Relaxed crystal structures

YTiO3 (P63/mmc), relaxed in optB86b-vdW:
{"group": "P6_3/mmc", "cell": {"a": 3.513, "c": 11.833}, "sites": [["Y", "2a", 0, 0, 0], ["Ti", "2c", "1/3", "2/3", 0.25], ["O", "2b", 0, 0, 0.25], ["O", "4f", "1/3", "2/3", 0.0847]]}

YAlO3 (P63/mmc), relaxed in optB86b-vdW:
{"group": "P6_3/mmc", "cell": {"a": 3.457, "c": 11.435}, "sites": [["Y", "2a", 0, 0, 0], ["Al", "2c", "1/3", "2/3", 0.25], ["O", "2b", 0, 0, 0.25], ["O", "4f", "1/3", "2/3", 0.0912]]}

YTiGe3 (P63/mmc), relaxed in optB86b-vdW:
{"group": "P6_3/mmc", "cell": {"a": 6.193, "c": 5.761}, "sites": [["Y", "2d", "1/3", "2/3", 0.75], ["Ti", "2a", 0, 0, 0], ["Ge", "6h", 0.1974, 0.3948, 0.25]]}

YTi3Ge (P4/nmm), relaxed in optB86b-vdW:
{"group": "P4/nmm", "origin": 2, "cell": {"a": 4.023, "c": 11.849}, "sites": [["Y", "2c", 0.25, 0.25, 0.5976], ["Ti", "4f", 0.75, 0.25, 0.1718], ["Ti", "2c", 0.25, 0.25, 0.0008], ["Ge", "2c", 0.25, 0.25, 0.3376]]}

Ti (Fm-3m), relaxed in optB86b-vdW:
{"group": "Fm-3m", "cell": {"a": 4.072}, "sites": [["Ti", "4a", 0, 0, 0]]}

YTi3Pt (P4/nmm), relaxed in optB86b-vdW:
{"group": "P4/nmm", "origin": 2, "cell": {"a": 4.185, "c": 10.926}, "sites": [["Y", "2c", 0.25, 0.25, 0.5939], ["Ti", "4f", 0.75, 0.25, 0.1726], ["Ti", "2c", 0.25, 0.25, -0.0032], ["Pt", "2c", 0.25, 0.25, 0.3256]]}

YTi3Se (P4/nmm), relaxed in optB86b-vdW:
{"group": "P4/nmm", "origin": 2, "cell": {"a": 3.956, "c": 11.968}, "sites": [["Y", "2c", 0.25, 0.25, 0.5935], ["Ti", "4f", 0.75, 0.25, 0.1719], ["Ti", "2c", 0.25, 0.25, -0.0007], ["Se", "2c", 0.25, 0.25, 0.3383]]}

YTi3Ge (I4/mmm), relaxed in optB86b-vdW:
{"group": "I4/mmm", "cell": {"a": 4.021, "c": 23.715}, "sites": [["Y", "4e", 0, 0, 0.2989], ["Ti", "8g", 0, 0.5, 0.0859], ["Ti", "2a", 0, 0, 0], ["Ti", "2b", 0, 0, 0.5], ["Ge", "4e", 0, 0, 0.1687]]}
